Relaxed surfaces of HgCuAgGeTe4 (I-4)

Miller indices refer to the conventional cell with roughly a = 6.3 Å, c = 12.2 Å. A slab's termination, or an adsorbate's site, needn't be the most stable one. Unless it was free, the lattice is the bulk crystal's, which may come from another functional.

A (101) slab (6 Ag, 6 Cu, 6 Ge, 6 Hg and 24 Te atoms), relaxed in r2SCAN with the first 26 atoms held:
48
Lattice="7.5467 0 0 -2.2427 11.4881 0 0 0 31.2361" pbc="T T F"
Ag 3.773 5.226 11.409
Ag -1.121 10.97 11.409
Te 0.051 1.924 12.137
Te 2.703 7.668 12.137
Hg 4.895 1.224 12.812
Hg 0 6.968 12.812
Te 3.53 3.613 13.64
Te -1.365 9.357 13.64
Cu 1.121 2.966 14.215
Cu 3.773 8.711 14.215
Te -0.118 5.075 14.969
Te 2.534 10.819 14.969
Ge 4.895 4.709 15.618
Ge 0 10.453 15.618
Te 1.022 1.254 16.114
Te 3.674 6.998 16.114
Ag 6.016 0.707 17.021
Ag 1.121 6.451 17.021
Te 4.946 3.148 17.749
Te 0.051 8.892 17.749
Hg 2.243 2.449 18.424
Hg 4.895 8.193 18.424
Te 0.878 4.837 19.252
Te 3.53 10.582 19.252
Cu 6.016 4.191 19.827
Cu 1.121 9.935 19.827
Te 1.567 8.353 7.844
Te 6.304 2.756 8.002
Hg 7.146 0.289 8.471
Cu -0.385 7.57 9.082
Cu 4.165 2.145 9.224
Te 2.571 4.062 9.162
Te 5.265 9.316 9.39
Ge 2.628 9.197 9.984
Ge 0.215 3.584 10.086
Te 3.703 0.06 10.523
Te 6.354 5.764 10.559
Te 2.183 0.592 20.621
Te 4.721 6.307 20.567
Ge 7.139 0.403 21.132
Ge 2.207 5.769 21.308
Te 0.803 8.059 21.62
Te 6.091 2.63 21.868
Ag 3.396 2.516 22.143
Ag 5.597 8.203 22.268
Hg 2.785 9.316 22.83
Te 2.202 4.549 23.48
Te 5.024 10.563 23.492

A (101) slab (3 Ag, 3 Cu, 3 Ge, 3 Hg and 12 Te atoms), relaxed in r2SCAN with the first 11 atoms held:
24
Lattice="6.3267 0 0 -3.1633 6.8517 0 0 0 30.3294" pbc="T T F"
Ge 0 2.47 11.409
Te 4.76 0.402 11.905
Ag 3.163 5.166 12.812
Te 1.395 3.171 13.54
Hg 3.163 1.01 14.215
Te -1.597 5.621 15.043
Cu 0 3.705 15.618
Te 4.932 1.696 16.372
Ge 3.163 6.401 17.021
Te 1.597 4.333 17.517
Ag 3.163 2.245 18.424
Te 1.005 5.865 7.503
Ag 5.968 0.746 8.253
Hg 2.831 4.535 9.015
Te 1.696 1.793 9.509
Cu 0.194 6.642 9.824
Te -1.323 4.7 10.769
Te 1.31 0.286 19.173
Hg 0.019 5.093 19.777
Te 4.881 2.718 20.589
Cu -0.126 0.597 21.306
Ge 2.75 3.255 21.893
Te 1.569 5.548 22.153
Te 1.818 1.193 22.914

A (112) slab (3 Ag, 3 Cu, 3 Ge, 3 Hg and 12 Te atoms), relaxed in r2SCAN with the first 8 atoms held:
24
Lattice="7.5467 0 0 0 8.9473 0 0 0 22.655" pbc="T T F"
Te 1.022 6.568 10.803
Te 4.946 0.121 10.887
Te 0.878 2.379 10.998
Te 4.777 4.352 11.117
Hg 2.243 0 11.852
Cu 6.016 2.237 11.852
Ge 2.243 4.474 11.852
Ag 6.016 6.71 11.852
Te 3.757 2.077 7.158
Te 0.128 4.592 7.302
Te 3.574 6.868 7.324
Te 7.416 8.807 7.447
Hg 5.021 4.487 8.133
Ag 1.178 2.202 8.205
Cu 1.148 6.719 8.227
Ge 4.913 8.944 8.249
Te 5.949 2.023 14.434
Te 2.217 4.625 14.52
Te 5.748 7.034 14.645
Te 1.91 8.877 14.737
Hg 6.941 4.569 14.801
Ag 3.31 2.195 14.909
Cu 3.29 6.836 14.874
Ge 7.083 0.078 15.993

A (110) slab (3 Ag, 3 Cu, 3 Ge, 3 Hg and 12 Te atoms), relaxed in r2SCAN with the first 8 atoms held:
24
Lattice="7.5467 0 0 -2.2427 7.2057 0 0 0 25.8481" pbc="T T F"
Te 2.601 6.241 11.674
Hg 0 0 11.795
Ge 2.652 3.603 11.795
Te 0.118 2.868 11.916
Te 4.017 2.749 13.889
Ag 3.773 0 14.032
Cu -1.121 3.603 14.032
Te -1.022 6.156 14.175
Te -0.214 2.559 7.07
Ge 5.301 7.091 7.181
Te 2.653 6.568 7.371
Hg 2.088 3.879 7.858
Te -0.964 6.369 9.424
Ag -1.077 3.593 9.49
Cu 1.462 7.18 9.559
Te 3.862 2.552 9.705
Te 0.046 2.624 16.089
Te 2.794 6.342 16.339
Ge 5.297 7.195 16.29
Hg 2.852 3.381 16.495
Cu 3.498 0.33 17.905
Ag 6.079 3.849 17.983
Te -0.972 6.482 18.418
Te 3.899 2.563 18.884

A (102) slab (5 Ag, 5 Cu, 5 Ge, 5 Hg and 20 Te atoms), relaxed in r2SCAN with the first 8 atoms held:
40
Lattice="6.3267 0 0 0 17.546 0 0 0 23.4294" pbc="T T F"
Te 1.597 4.022 11.583
Ag 3.163 1.753 11.774
Ge 3.163 6.14 11.774
Te 1.768 8.382 11.846
Cu 3.163 10.526 11.774
Te 1.567 12.525 11.842
Hg 3.163 14.913 11.774
Te 1.395 17.176 11.826
Te 1.202 4.173 7.102
Te 1.774 12.981 7.093
Te 1.427 8.763 7.193
Te 1.401 17.09 7.459
Ag 2.509 6.376 7.945
Hg 2.679 2.088 7.998
Ge 2.68 10.81 8.009
Cu 2.755 15.068 8.062
Cu 0.147 4.036 9.415
Ag 0.242 12.769 9.393
Te 4.816 14.963 9.452
Te 4.664 5.918 9.592
Hg 6.299 8.188 9.647
Ge 6.271 17.159 9.603
Te 4.968 1.904 9.668
Te 4.621 10.71 9.658
Te 4.824 10.44 13.762
Hg 6.279 4.11 13.909
Ge 6.267 12.638 13.948
Te 4.817 1.52 14.004
Te 4.547 6.308 14.012
Te 4.91 14.899 14.047
Cu 0.066 16.986 14.015
Ag 0.305 8.284 14.264
Ge 2.723 1.656 15.435
Ag 2.647 14.753 15.527
Cu 2.633 5.986 15.603
Hg 2.674 10.149 15.608
Te 1.209 12.557 16.195
Te 1.48 17.135 16.17
Te 1.628 3.806 16.269
Te 1.536 7.928 16.685

A (114) slab (5 Ag, 5 Cu, 5 Ge, 5 Hg and 20 Te atoms), relaxed in r2SCAN with the first 13 atoms held:
40
Lattice="8.9473 0 0 4.4736 10.8163 0 0 0 26.8177" pbc="T T F"
Ge 4.474 7.116 12.076
Hg 8.947 7.116 12.076
Te 8.826 9.986 12.067
Te 4.595 9.75 12.228
Te 6.853 2.614 13.194
Te 2.094 2.413 13.331
Cu 6.71 10.674 13.333
Ag 11.184 10.674 13.333
Hg 4.474 3.415 14.59
Ge 8.947 3.415 14.59
Te 4.352 6.285 14.581
Te 9.069 6.049 14.741
Te 6.853 9.729 15.708
Te 9.076 5.539 7.618
Te 6.919 10.096 8.08
Te 10.886 9.717 8.199
Ag 7.517 7.504 8.654
Cu 10.376 7.322 8.793
Te 8.81 3.216 9.25
Hg 4.444 10.167 9.37
Ge 4.467 0.05 9.598
Te 4.659 2.61 9.627
Ag 2.197 3.306 10.67
Cu 6.793 3.508 10.77
Te 11.354 6.16 10.812
Te 6.535 6.078 10.871
Te 10.808 9.478 15.812
Ag 6.746 6.859 16.039
Cu 11.216 6.797 16.051
Hg 13.26 10.642 16.476
Te 8.818 2.574 17.125
Ge 8.848 10.688 17.164
Te 4.537 2.48 17.29
Cu 6.68 3.695 17.615
Ge 4.125 7.586 17.644
Ag 2.223 3.732 17.778
Te 10.945 6.265 18.624
Te 6.079 5.841 18.688
Hg 8.282 7.483 18.751
Te 8.681 10.053 19.61

A (123) slab (5 Ag, 5 Cu, 5 Ge, 5 Hg and 20 Te atoms), relaxed in r2SCAN with the first 15 atoms held:
40
Lattice="7.5467 0 0 -2.652 13.8961 0 0 0 25.8154" pbc="T T F"
Te -0.291 6.497 10.778
Hg 2.243 1.868 11.26
Te 3.463 4.438 11.656
Cu 3.364 13.604 11.84
Te 7.086 2.001 12.223
Ge -0.409 11.444 12.419
Te 0.955 13.688 12.701
Ag 3.364 9.283 12.999
Te 4.603 11.751 13.098
Hg -0.409 7.123 13.579
Te 0.812 9.693 13.976
Cu 3.364 4.963 14.159
Te 4.434 7.256 14.543
Ge -0.409 2.802 14.739
Te 0.955 5.046 15.021
Ge 4.811 1.018 7.306
Te 2.408 5.472 7.596
Te 6.001 3.325 7.883
Cu 0.946 3.504 7.9
Te 2.309 1.438 8.429
Ag -1.6 13.039 8.915
Te 3.293 13.334 9.273
Hg 2.324 10.789 9.537
Te -0.497 10.756 9.839
Ge 2.232 6.148 10.031
Cu -1.502 8.51 10.078
Te 3.575 8.447 10.338
Ag 5.995 3.956 10.55
Ag 2.988 0.284 15.349
Te 4.52 2.901 15.296
Hg 4.181 12.485 15.925
Te 0.635 1.147 16.426
Cu 0.668 10.381 16.46
Ge 4.39 8.402 16.952
Te 1.699 12.605 17.103
Hg 4.968 4.688 17.203
Ag 0.319 6.58 17.17
Te -1.741 10.539 17.344
Te 1.959 8.654 17.848
Te 5.566 6.766 18.714

A (213) slab (5 Ag, 5 Cu, 5 Ge, 5 Hg and 20 Te atoms), relaxed in r2SCAN with the first 14 atoms held:
40
Lattice="7.5467 0 0 2.652 13.8961 0 0 0 25.6266" pbc="T T F"
Ge 4.895 7.707 10.887
Te 7.598 12.395 11.147
Ag 8.668 9.868 11.467
Te 0.878 0.651 11.84
Hg 4.895 12.028 12.047
Te 4.777 2.526 12.466
Cu 6.016 0.292 12.627
Te 1.022 4.747 12.737
Ge 2.243 2.452 13.207
Te 4.946 7.14 13.467
Ag 6.016 4.613 13.787
Te 8.425 9.293 14.159
Hg 2.243 6.773 14.367
Te 4.777 11.167 14.785
Te 6.32 11.611 7.086
Te 2.556 13.25 7.66
Te 3.803 1.584 8.101
Cu 4.171 11.514 8.43
Hg 7.148 9.533 8.507
Te 7.754 3.791 8.635
Ge 7.694 13.292 8.649
Ag 1.249 1.285 9.13
Te 3.677 5.966 9.381
Hg 5.243 3.503 9.713
Cu 1.401 5.28 10.257
Te 7.513 7.57 10.272
Te 3.681 10.039 10.386
Cu 6.042 8.88 15.036
Te 8.621 13.401 15.074
Ge 2.242 11.052 15.622
Ag 5.964 13.405 15.61
Te 2.325 2.006 15.84
Hg 7.047 1.858 16.1
Te 5.88 4.291 16.555
Cu 3.402 4.1 16.672
Te 2.158 6.167 17.161
Te 6.182 8.314 17.511
Ag 3.511 8.473 17.792
Te 9.474 10.607 18.085
Ge 7.197 5.996 18.31

A (103) slab (3 Ag, 3 Cu, 3 Ge, 3 Hg and 12 Te atoms), relaxed in r2SCAN with the first 10 atoms held:
24
Lattice="6.3267 0 0 -3.1633 11.2694 0 0 0 24.3825" pbc="T T F"
Ag 0 10.858 10.358
Te 1.597 1.851 10.612
Ge 3.163 3.892 11.211
Te 1.768 6.077 11.718
Cu 3.163 8.194 12.064
Te 1.567 10.142 12.519
Hg 0 1.228 12.917
Te 4.558 3.438 13.408
Ag 0 5.531 13.77
Te -1.567 7.793 14.024
Te 1.434 7.38 7.233
Te 4.801 0.21 8.11
Ge 2.615 9.191 8.475
Te 4.486 4.22 8.966
Cu -0.477 2.143 9.274
Hg 0.123 6.165 9.406
Te -1.738 8.716 9.997
Ge -0.074 9.906 14.6
Cu 2.61 3.304 14.95
Te 1.801 0.903 15.15
Hg 2.613 7.143 15.705
Te 1.254 4.867 16.243
Ag 2.995 10.905 16.315
Te 1.022 9.302 16.889

A (121) slab (4 Ag, 4 Cu, 4 Ge, 4 Hg and 16 Te atoms), relaxed in r2SCAN with the first 13 atoms held:
32
Lattice="7.5467 0 0 0.4092 11.6978 0 0 0 24.9286" pbc="T T F"
Te 5.355 5.978 10.583
Hg 2.652 5.04 10.839
Te 4.083 10.139 10.995
Ag 1.531 9.224 11.528
Te 2.534 2.344 11.824
Ge 7.547 1.711 12.217
Te 1.287 6.739 12.711
Cu 6.425 5.895 12.906
Te 0.461 11.018 13.338
Hg 5.304 10.08 13.595
Te 6.326 3.481 13.751
Ag 3.773 2.566 14.284
Te 5.186 7.383 14.58
Te 3.84 8.915 7.296
Te 2.942 0.095 7.606
Te 1.942 4.985 8.119
Cu 1.997 7.465 8.082
Hg 0.469 0.055 8.763
Te 7.768 8.98 9.033
Ag 7.132 4.374 9.232
Ge 5.276 8.398 9.518
Te 6.196 1.797 9.905
Cu 3.729 0.786 10.008
Ge 2.615 6.784 14.98
Te 3.616 0.111 15.505
Cu 1.546 10.844 15.745
Hg 0.538 3.03 15.897
Te 2.866 4.461 16.187
Ag 6.721 8.472 16.496
Te 1.819 8.49 16.765
Ge 5.959 10.871 17.032
Te 7.554 0.776 17.445
